Relaxed crystal structures

PaHf2O6 (P42/mnm), relaxed in PBE:
{"group": "P4_2/mnm", "cell": {"a": 4.991, "c": 10.12}, "sites": [["Pa", "2a", 0, 0, 0], ["Hf", "4e", 0, 0, 0.3329], ["O", "4f", 0.3179, 0.3179, 0], ["O", "8j", 0.3003, 0.3003, 0.3221]]}
